Relaxed surfaces of NiAl2 (Fm-3m)

Miller indices refer to the conventional cell with roughly a = 5.6 Å. A slab's termination, or an adsorbate's site, needn't be the most stable one. Unless it was free, the lattice is the bulk crystal's, which may come from another functional.

A (111) slab (10 Al and 5 Ni atoms), relaxed in r2SCAN:
15
Lattice="3.9868 0 0 -1.9934 3.4527 0 0 0 28.6285" pbc="T T F"
Al 1.993 1.151 7.259
Ni 0 0 7.859
Al 0 2.302 8.628
Al 0 0 10.267
Ni 0 2.302 11.054
Al 1.993 1.151 11.889
Al 0 2.302 13.512
Ni 1.993 1.151 14.314
Al 0 0 15.117
Al 1.993 1.151 16.74
Ni 0 0 17.575
Al 0 2.302 18.361
Al 0 0 20.001
Ni 0 2.302 20.769
Al 1.993 1.151 21.37

A (211) slab (40 Al and 20 Ni atoms), relaxed in r2SCAN:
60
Lattice="7.9736 0 0 0 9.7657 0 0 0 24.3381" pbc="T T F"
Ni 1.854 0.367 7.217
Ni 5.841 0.367 7.217
Al 1.854 7.581 7.231
Al 5.841 7.581 7.231
Al 3.847 1.796 7.769
Al 7.834 1.796 7.769
Ni 3.847 6.648 8.131
Ni 7.834 6.648 8.131
Al 3.847 9.01 8.056
Al 7.834 9.01 8.056
Al 3.847 4.322 8.239
Al 7.834 4.322 8.239
Ni 1.854 3.109 8.932
Ni 5.841 3.109 8.932
Al 1.854 5.738 9.242
Al 5.841 5.738 9.242
Al 1.854 0.757 9.473
Al 5.841 0.757 9.473
Al 3.847 2.461 10.421
Al 7.834 2.461 10.421
Ni 3.847 9.723 10.412
Ni 7.834 9.723 10.412
Al 3.847 7.283 10.451
Al 7.834 7.283 10.451
Al 1.854 4.045 11.429
Al 5.841 4.045 11.429
Ni 1.854 6.45 11.597
Ni 5.841 6.45 11.597
Al 1.854 8.886 11.608
Al 5.841 8.886 11.608
Al 3.847 0.851 12.646
Al 7.834 0.851 12.646
Ni 3.847 3.288 12.657
Ni 7.834 3.288 12.657
Al 3.847 5.692 12.825
Al 7.834 5.692 12.825
Ni 1.854 0.014 13.842
Ni 5.841 0.014 13.842
Al 1.854 2.454 13.803
Al 5.841 2.454 13.803
Al 1.854 7.276 13.833
Al 5.841 7.276 13.833
Al 3.847 8.98 14.781
Al 7.834 8.98 14.781
Al 3.847 3.999 15.012
Al 7.834 3.999 15.012
Ni 3.847 6.628 15.322
Ni 7.834 6.628 15.322
Al 1.854 5.415 16.015
Al 5.841 5.415 16.015
Ni 1.854 3.089 16.123
Ni 5.841 3.089 16.123
Al 1.854 0.727 16.198
Al 5.841 0.727 16.198
Al 1.854 7.941 16.485
Al 5.841 7.941 16.485
Al 3.847 2.156 17.023
Al 7.834 2.156 17.023
Ni 3.847 9.37 17.037
Ni 7.834 9.37 17.037

A (110) slab (16 Al and 8 Ni atoms), relaxed in r2SCAN:
24
Lattice="3.9868 0 0 0 5.6382 0 0 0 27.9339" pbc="T T F"
Ni 0 0 7.032
Al 1.993 1.354 7.083
Al 1.993 4.284 7.083
Al 0 1.398 8.998
Ni 1.993 2.819 8.951
Al 0 4.24 8.998
Ni 0 0 10.99
Al 1.993 1.413 10.968
Al 1.993 4.226 10.968
Al 0 1.412 12.972
Ni 1.993 2.819 12.968
Al 0 4.227 12.972
Ni 0 0 14.966
Al 1.993 1.407 14.961
Al 1.993 4.231 14.961
Ni 1.993 2.819 16.944
Al 0 1.407 16.966
Al 0 4.232 16.966
Al 1.993 1.421 18.936
Al 1.993 4.217 18.936
Ni 0 0 18.983
Al 0 1.465 20.851
Ni 1.993 2.819 20.902
Al 0 4.174 20.851

A (331) slab (20 Al and 10 Ni atoms), relaxed in r2SCAN:
30
Lattice="3.9868 0 0 1.9934 8.6891 0 0 0 26.2682" pbc="T T F"
Al 1.993 1.249 7.204
Ni 1.993 8.645 7.338
Al 3.987 7.304 7.681
Al 3.987 4.499 8.435
Ni 1.993 3.167 8.633
Al 3.987 1.808 8.927
Al 1.993 7.782 9.575
Ni 3.987 6.397 9.87
Al 1.993 5.028 10.252
Al 1.993 2.286 10.875
Ni 3.987 0.922 11.193
Al 3.987 8.232 11.496
Al 3.987 5.486 12.159
Ni 1.993 4.11 12.504
Al 3.987 2.746 12.819
Al 1.993 8.687 13.45
Ni 3.987 7.323 13.764
Al 1.993 5.947 14.109
Al 1.993 3.201 14.772
Ni 3.987 1.822 15.075
Al 1.993 0.458 15.393
Al 3.987 6.405 16.016
Ni 1.993 5.036 16.398
Al 3.987 3.651 16.693
Al 3.987 0.936 17.341
Ni 3.987 8.266 17.636
Al 1.993 6.934 17.833
Al 1.993 4.129 18.587
Ni 3.987 2.788 18.93
Al 1.993 1.495 19.064
